Relaxed surfaces of Ba4As2Te (I-42d)

Miller indices refer to the conventional cell with roughly a = 10.2 Å, c = 10.1 Å. A slab's termination, or an adsorbate's site, needn't be the most stable one. Unless it was free, the lattice is the bulk crystal's, which may come from another functional.

A (100) slab (12 As, 24 Ba and 6 Te atoms), relaxed in r2SCAN with the first 19 atoms held:
42
Lattice="10.12 0 0 0 10.1836 0 0 0 31.0754" pbc="T T F"
As 1.265 7.638 12.413
Ba 8.267 6.882 12.992
Ba 4.383 8.393 12.992
Te 7.59 0 13.718
Te 5.06 5.092 13.718
Ba 4.383 1.79 14.444
Ba 8.267 3.301 14.444
As 1.265 2.546 15.023
Ba 1.853 5.818 15.508
Ba 0.677 9.458 15.508
As 8.855 6.397 16.264
As 3.795 8.879 16.264
Ba 5.737 5.818 17.019
Ba 6.913 9.458 17.019
As 6.325 2.546 17.505
Ba 3.207 1.79 18.084
Ba 9.443 3.301 18.084
Te 0 0 18.81
Te 2.53 5.092 18.81
Te 2.624 5.489 8.537
Te 10.02 9.787 8.538
Ba 1.262 2.546 8.606
Ba 9.418 6.636 9.403
Ba 3.229 8.637 9.404
Ba 7.003 0.561 10.296
Ba 5.644 4.531 10.295
As 6.323 7.638 10.364
As 3.69 1.501 10.934
As 8.956 3.592 10.936
Ba 0.619 0.644 11.946
Ba 1.909 4.447 11.947
Ba 9.546 6.951 19.382
Ba 3.331 8.332 19.948
As 6.448 7.444 20.216
Ba 5.738 4.11 20.424
Ba 6.879 0.574 20.8
As 3.773 1.542 21.278
As 8.847 3.417 21.481
Ba 1.755 4.402 22.035
Ba 0.864 0.516 22.087
As 0.887 7.504 22.276
Ba 8.19 6.328 22.847

A (100) slab (12 As, 24 Ba and 6 Te atoms), relaxed in r2SCAN:
42
Lattice="10.12 0 0 0 10.1836 0 0 0 31.0754" pbc="T T F"
Te 2.673 5.422 7.814
Ba 9.587 6.329 8.749
Ba 3.569 8.531 8.684
As 6.569 7.72 9.522
Ba 5.682 4.602 9.563
Ba 6.929 0.732 9.85
As 8.809 3.63 10.412
As 3.872 1.26 10.513
Ba 1.961 4.313 10.98
Ba 0.747 0.793 11.249
As 1.265 7.672 11.493
Ba 8.283 6.932 12.276
Ba 4.403 8.379 12.335
Te 5.063 5.076 12.969
Te 7.631 0.021 13.072
Ba 4.418 1.796 13.729
Ba 8.293 3.325 13.685
As 1.283 2.509 14.232
Ba 1.849 5.746 14.75
Ba 0.682 9.434 14.771
As 8.855 6.375 15.538
As 3.795 8.828 15.538
Ba 5.741 5.746 16.326
Ba 6.908 9.434 16.304
As 6.307 2.509 16.844
Ba 3.172 1.796 17.346
Ba 9.417 3.325 17.39
Te 10.079 0.021 18.003
Te 2.527 5.076 18.107
Ba 3.187 8.379 18.74
Ba 9.427 6.932 18.799
As 6.325 7.672 19.582
Ba 6.843 0.793 19.827
Ba 5.629 4.313 20.096
As 3.718 1.26 20.563
As 8.901 3.63 20.664
Ba 0.661 0.732 21.226
Ba 1.908 4.602 21.513
As 1.021 7.72 21.554
Ba 8.123 6.329 22.326
Ba 4.021 8.531 22.391
Te 4.917 5.422 23.261

A (100) slab (12 As, 24 Ba and 6 Te atoms), relaxed in r2SCAN with the first 17 atoms held:
42
Lattice="10.12 0 0 0 10.1836 0 0 0 30.59" pbc="T T F"
Ba 5.737 5.818 12.506
Ba 6.913 9.458 12.506
As 6.325 2.546 12.992
Ba 3.207 1.79 13.571
Ba 9.443 3.301 13.571
Te 0 0 14.297
Te 2.53 5.092 14.297
Ba 9.443 6.882 15.023
Ba 3.207 8.393 15.023
As 6.325 7.638 15.602
Ba 6.913 0.726 16.087
Ba 5.737 4.366 16.087
As 3.795 1.305 16.843
As 8.855 3.787 16.843
Ba 0.677 0.726 17.598
Ba 1.853 4.366 17.598
As 1.265 7.638 18.084
As 1.265 7.638 8.365
Ba 8.371 7.144 8.629
Ba 4.279 8.131 8.629
Te 7.18 0.081 9.077
Te 5.47 5.011 9.077
Ba 4.325 1.912 10.042
Ba 8.325 3.18 10.042
As 1.265 2.546 10.935
Ba 1.831 5.723 10.87
Ba 0.699 9.552 10.87
As 8.841 6.396 11.824
As 3.809 8.879 11.824
Ba 8.234 7.007 18.579
Ba 4.416 8.269 18.579
Te 7.544 0.146 19.466
Te 5.106 4.946 19.466
Ba 4.255 1.703 20.01
Ba 8.395 3.388 20.01
As 1.265 2.546 20.504
Ba 1.666 5.785 21.212
Ba 0.864 9.491 21.212
As 8.689 6.869 21.876
As 3.961 8.406 21.876
Ba 5.798 5.848 22.557
Ba 6.853 9.427 22.557

A (211) slab (12 As, 24 Ba and 6 Te atoms), relaxed in r2SCAN with the first 16 atoms held:
42
Lattice="8.8009 0 0 -0.0733 14.3567 0 0 0 28.1617" pbc="T T F"
Ba 1.879 5.368 11.956
Ba 6.082 7.247 12.053
Ba 3.359 13.383 12.657
Ba 7.759 13.404 12.693
Te 1.491 1.836 13.134
As 5.864 10.786 13.121
Ba 3.3 8.986 14.02
Ba 7.573 3.687 14.166
As 4.391 5.451 14.185
Te 0 7.223 14.172
As 5.882 0.944 14.665
As 1.464 11.712 14.717
Ba 3.371 2.838 15.845
Ba 7.7 10.037 15.833
Ba 4.788 12.562 16.109
Ba 0.263 0.084 16.206
Ba 3.32 0.484 8.147
Ba 4.906 5.92 8.688
Ba 0.607 6.176 8.666
Te 7.067 8.649 8.697
As 2.711 3.559 9.031
Ba 0.128 1.79 9.953
Ba 4.646 10.758 9.953
As 1.608 12.974 10.045
Te 5.877 14.221 9.974
As 2.919 7.967 10.452
As 7.343 4.577 10.672
Ba 0.417 10.115 11.027
Ba 4.773 2.751 11.604
Ba 6.188 6.387 16.632
Ba 1.917 6.387 17.165
Te 4.225 9.158 17.384
As 0.044 3.59 17.609
Ba 6.246 1.487 18.151
Ba 1.45 11.093 18.236
As 7.338 12.572 18.175
Te 2.976 14.299 18.494
As 4.56 4.38 18.708
As 8.414 8.162 18.745
Ba 2.181 2.803 19.814
Ba 6.295 10.18 19.789
Ba 7.355 5.372 19.879

A (321) slab (16 As, 32 Ba and 8 Te atoms), relaxed in r2SCAN with the first 27 atoms held:
56
Lattice="8.8009 0 0 -3.0558 21.9171 0 0 0 28.2011" pbc="T T F"
As 2.9 6.293 11.991
Ba 4.59 9.081 12.02
Ba 4.791 0.903 12.14
As 2.882 16.25 12.339
As 1.409 10.81 12.373
Ba 0.376 18.888 12.376
Ba 4.777 18.901 12.416
Te 5.818 12.552 12.696
Ba 1.879 3.33 12.889
Ba 0.317 14.312 12.881
Ba 6.082 5.157 13.341
Te -1.565 21.556 13.377
Ba 0.388 7.929 13.508
As -1.519 16.856 14.082
Ba 7.573 1.26 14.741
As 2.827 20.39 14.711
Ba 4.718 15 14.86
As 4.391 2.989 15.094
As 5.864 8.429 15.06
Ba -1.042 11.081 15.136
Ba 3.359 11.067 15.097
Te 0 4.732 15.417
Ba 3.3 6.491 15.602
Ba 1.806 17.427 15.61
Te 1.418 13.735 16.097
Ba 6.008 19.253 16.061
Ba 3.371 0.108 16.228
Ba 0.231 21.268 8.31
Ba 1.41 17.001 9.297
As 0.066 14.154 9.609
As 2.71 2.235 9.704
As -1.368 18.898 9.706
Ba 4.892 4.633 9.809
Ba 0.631 4.974 9.878
Te 2.9 20.295 9.897
Ba -0.806 11.158 10.246
Ba 0.106 0.33 10.284
Te 7.107 7.513 10.316
Ba 6.351 15.93 10.739
Ba 2.931 13.165 10.758
As 7.335 2.958 11.381
As 1.461 8.972 16.536
As 5.538 12.517 17.291
Ba 7.729 7.273 17.375
Ba -1.452 15.454 17.416
As 4.397 16.991 17.576
As 0.057 0.622 17.72
Ba 2.325 3.233 17.907
Ba 6.364 3.008 17.987
Ba 4.249 9.408 18.117
Te -0.034 18.693 18.241
Ba 3.148 20.374 18.354
Ba 3.413 14.284 18.713
Te 4.744 6.028 18.812
As 4.296 1.002 19.179
Ba -1.205 21.314 19.998

A (112) slab (12 As, 24 Ba and 6 Te atoms), relaxed in r2SCAN with the first 14 atoms held:
42
Lattice="8.8009 0 0 0 14.4017 0 0 0 27.7027" pbc="T T F"
Ba 3.226 7.953 12.04
Ba 7.627 10.049 12.04
Ba 0.376 1.779 12.388
Ba 4.777 1.821 12.388
As 2.827 4.478 13.04
As 7.227 13.524 13.04
As 5.791 8.078 14.049
As 1.391 9.924 14.049
Ba 0.315 6.448 14.086
Ba 4.715 11.554 14.086
Te 2.836 0 14.579
Te 7.236 3.6 14.579
Ba 4.517 5.422 15.663
Ba 0.117 12.581 15.663
Ba 0.725 0.24 8.117
Ba 5.126 3.36 8.117
Ba 6.359 8.846 8.468
Ba 1.959 9.156 8.468
As 4.188 6.466 8.92
As 8.589 11.536 8.92
As 3.182 1.24 9.68
As 7.582 2.36 9.68
Ba 1.736 4.382 9.943
Ba 6.137 13.621 9.943
Te 8.698 7.239 10.335
Te 4.297 10.763 10.335
Ba 5.973 5.51 11.683
Ba 1.572 12.492 11.683
Ba 6.112 0.684 16.079
Ba 1.712 2.917 16.079
Ba 7.668 8.915 16.959
Ba 3.267 9.088 16.959
As 1.285 6.131 17.105
As 5.685 11.871 17.105
As 8.764 0.923 17.968
As 4.363 2.678 17.968
Ba 7.343 3.989 18.258
Ba 2.943 14.013 18.258
Te 5.545 6.989 18.769
Te 1.144 11.013 18.769
Ba 2.986 5.047 19.508
Ba 7.386 12.955 19.508

A (110) slab (16 As, 32 Ba and 8 Te atoms), relaxed in r2SCAN with the first 26 atoms held:
56
Lattice="8.8009 0 0 -2.8359 16.5603 0 0 0 30.2017" pbc="T T F"
Ba 4.791 2.539 12.253
Ba -1.027 10.819 12.253
As 7.356 0.531 12.378
As 1.537 8.811 12.378
Ba -0.968 6.331 13.28
Ba 3.432 6.331 13.322
Ba -2.386 14.612 13.322
Ba 2.014 14.612 13.28
As 2.955 0.531 14.223
As 5.938 8.811 14.223
Ba 0.39 2.539 14.348
Ba 3.373 10.819 14.348
Te 5.892 4.14 15.101
Te 0.073 12.42 15.101
Ba 6.28 0.493 15.853
Ba 0.461 8.773 15.853
As 1.482 5.68 15.978
As 4.464 13.96 15.978
Ba 3.172 3.057 16.922
Ba 4.664 7.197 16.88
Ba 6.155 11.337 16.922
Ba -1.155 15.477 16.88
As -0.009 1.54 17.824
As 2.973 9.82 17.824
Ba 7.771 4.633 17.949
Ba 1.953 12.913 17.949
Te 5.834 16.269 7.899
Ba -2.091 13.012 8.671
Ba 3.719 4.512 8.758
As -1.302 9.925 9.097
As 4.504 1.696 9.159
Ba 7.514 2.577 9.623
Ba -0.094 7.156 9.706
Ba 3.092 15.509 9.682
Ba 1.58 11.168 9.798
Ba 1.905 0.377 10.529
As 5.931 5.68 10.674
Ba 4.947 8.801 10.804
As 0.156 13.803 10.773
Te 1.433 4.208 11.286
Te 4.472 12.414 11.314
Te 7.335 8.305 18.843
Te 4.404 0.025 18.942
Ba 1.917 6.592 19.338
As 4.536 4.641 19.484
As -1.379 12.768 19.503
Ba 4.875 14.906 19.754
Ba 0.696 10.519 20.409
Ba 4.979 10.723 20.461
Ba 6.823 2.15 20.572
Ba 2.025 2.372 20.551
As -0.03 4.741 21.046
As 2.776 12.74 21.108
Ba 6.282 6.33 21.421
Ba 0.235 14.642 21.55
Te 0.306 0.07 22.305

A (001) slab (24 As, 48 Ba and 12 Te atoms), relaxed in r2SCAN with the first 38 atoms held:
84
Lattice="10.1836 0 0 0 20.3671 0 0 0 30.98" pbc="T T F"
Ba 0.726 1.79 12.283
Ba 9.458 8.393 12.283
Ba 0.726 11.974 12.283
Ba 9.458 18.577 12.283
Te 0 5.092 12.96
Te 0 15.275 12.96
Ba 6.882 4.366 13.637
Ba 3.301 5.818 13.637
Ba 6.882 14.549 13.637
Ba 3.301 16.001 13.637
As 3.787 2.546 14.225
As 6.397 7.638 14.225
As 3.787 12.729 14.225
As 6.397 17.821 14.225
Ba 6.882 0.726 14.813
Ba 3.301 9.458 14.813
Ba 6.882 10.91 14.813
Ba 3.301 19.641 14.813
Te 0 0 15.49
Te 0 10.184 15.49
Ba 0.726 3.301 16.167
Ba 9.458 6.882 16.167
Ba 0.726 13.485 16.167
Ba 9.458 17.066 16.167
As 7.638 3.787 16.755
As 2.546 6.397 16.755
As 7.638 13.97 16.755
As 2.546 16.58 16.755
Ba 4.366 3.301 17.343
Ba 5.818 6.882 17.343
Ba 4.366 13.485 17.343
Ba 5.818 17.066 17.343
Te 5.092 0 18.02
Te 5.092 10.184 18.02
Ba 8.393 0.726 18.697
Ba 1.79 9.458 18.697
Ba 8.393 10.91 18.697
Ba 1.79 19.641 18.697
Te 5.095 0.006 8.063
Ba 8.322 0.401 8.646
Ba 1.864 19.969 8.64
Ba 1.76 9.58 8.702
Ba 8.421 10.786 8.698
As 0.771 2.59 9.201
As 9.31 7.747 9.173
As 0.869 12.612 9.172
As 9.416 17.785 9.2
Ba 1.748 5.57 9.709
Ba 8.439 14.803 9.719
Ba 8.337 4.398 9.785
Ba 1.841 15.965 9.797
Te 5.044 5.137 10.494
Te 5.138 15.227 10.472
Ba 4.465 1.826 10.971
Ba 5.714 18.534 10.975
Ba 5.83 8.314 11.174
Ba 4.355 12.055 11.179
As 2.669 9.001 11.64
As 7.513 11.348 11.636
As 7.625 1.343 11.719
As 2.559 19.049 11.712
As 1.207 2.716 19.348
As 8.974 7.484 19.33
As 1.275 12.696 19.268
As 8.911 17.843 19.282
Ba 8.314 4.327 19.813
Ba 1.873 5.858 19.818
Ba 8.359 14.684 19.993
Ba 1.825 15.872 19.987
Te 5.094 5.1 20.511
Te 5.091 15.268 20.469
Ba 4.612 1.793 21.217
Ba 5.561 8.391 21.233
Ba 5.726 18.57 21.24
Ba 4.458 11.988 21.258
As 7.721 0.927 21.803
As 2.456 9.256 21.8
As 7.59 10.911 21.78
As 2.588 19.638 21.784
Ba 0.586 1.744 22.267
Ba 9.59 8.437 22.257
Ba 0.403 12.059 22.348
Ba 9.778 18.487 22.353
Te 0.008 15.269 22.92

A (301) slab (16 As, 32 Ba and 8 Te atoms), relaxed in r2SCAN with the first 24 atoms held:
56
Lattice="10.1836 0 0 -5.0918 16.0112 0 0 0 27.7696" pbc="T T F"
As -1.305 8.426 11.422
Ba 3.301 13.244 11.725
Te 0 12.833 12.628
As 2.546 0.835 12.659
Ba 5.818 6.825 12.755
Ba 9.458 1.547 12.932
As 6.397 3.628 13.031
Ba 1.79 9.562 12.96
Ba -0.726 5.71 13.129
Ba -3.301 13.706 13.101
Ba 5.818 0.432 13.306
As 2.546 6.422 13.403
Te 5.092 10.435 13.433
Ba -1.79 10.024 14.337
As 3.787 14.842 14.64
Ba 3.301 3.65 14.943
Te 0 3.239 15.847
As 7.638 7.252 15.877
Ba 0.726 13.241 15.974
Ba 4.366 7.963 16.15
As 1.305 10.045 16.249
Ba -3.301 15.978 16.178
Ba 6.882 4.111 16.32
Ba 4.366 12.126 16.348
Ba 3.845 13.309 8.142
As 4.008 1.791 8.652
Ba -1.814 6.755 8.851
Te 5.195 6.433 9.296
Ba 1.144 0.602 9.536
Ba 6.852 2.807 9.557
As 2.499 10.656 9.598
As -3.544 13.083 9.676
Ba -0.435 15.088 9.673
Ba -0.668 11.162 9.844
Te 0.026 4.217 9.934
As 2.88 15.83 10.016
Ba 2.006 7.28 10.126
Ba 5.6 10.007 10.088
Ba 3.401 3.573 11.127
Te 5.099 0.815 16.613
Ba 0.753 6.749 16.745
As -2.507 12.823 16.753
As 3.767 5.273 17.747
Ba 8.327 0.482 17.896
Ba -1.783 9.8 17.962
As 2.309 13.468 18.928
Ba -0.894 14.549 19.121
Te 5.264 9.863 19.203
As 1.525 0.448 19.406
Ba 4.314 2.663 19.403
As 7.419 3.283 19.428
Ba 0.316 3.632 19.43
Ba 1.981 10.244 19.416
Ba 6.604 6.382 19.453
Ba 5.323 13.474 19.901
Te -0.235 7.477 19.984

A (310) slab (16 As, 32 Ba and 8 Te atoms), relaxed in r2SCAN with the first 25 atoms held:
56
Lattice="10.12 0 0 -5.06 16.1016 0 0 0 28.3635" pbc="T T F"
As 3.795 10.838 12.338
As -3.795 14.884 12.298
Ba 8.267 4.972 12.375
Ba 1.853 7.696 12.589
Ba -0.677 15.784 12.608
Te 7.59 1.61 12.73
Ba 4.383 3.538 12.853
Ba -3.207 11.626 12.872
As -1.265 8.484 13.123
Ba 3.207 14.35 13.086
As 1.265 4.438 13.163
Ba 5.737 8.173 14.023
Te 0 12.881 14.341
Ba 0.677 1.488 14.659
As 6.325 5.223 15.518
As 3.795 1.177 15.558
Ba 3.207 11.412 15.596
Ba -0.677 6.123 15.828
Ba -3.207 14.136 15.81
Te 2.53 8.051 15.951
Ba 6.913 1.965 16.092
Ba -0.677 9.979 16.073
Ba 3.207 4.689 16.306
As 3.795 14.924 16.343
As 6.325 10.879 16.384
Te -4.918 15.98 7.904
Ba 5.725 4.435 8.499
Ba -1.794 14.816 9.032
Ba 7.164 1 9.348
As 8.664 4.317 9.319
Te -2.792 11.289 9.394
Ba 1.634 5.156 9.483
As 1.378 8.305 9.466
Ba 4.285 9.343 9.583
Ba 4.422 13.365 9.734
Ba -1.678 7.958 9.773
As 3.992 2.119 9.902
As 1.257 14.21 10.315
Ba 0.762 1.716 10.646
Te 5.119 6.467 11.071
Ba 0.612 11.185 11.157
Ba 0.656 14.608 17.414
Te 0.094 3.235 17.76
Ba 5.798 7.78 17.773
As 1.39 11.599 18.554
Ba 4.504 12.589 18.626
Ba 3.342 1.59 18.8
As -1.169 7.629 18.94
Ba 9.285 0.355 19.155
Ba 6.708 4.475 19.164
Ba 1.927 8.564 19.181
As 6.391 1.351 19.257
As 3.673 5.668 19.448
Ba -1.544 11.108 19.509
Te -2.813 14.41 19.458
Ba 0.729 5.266 20.273
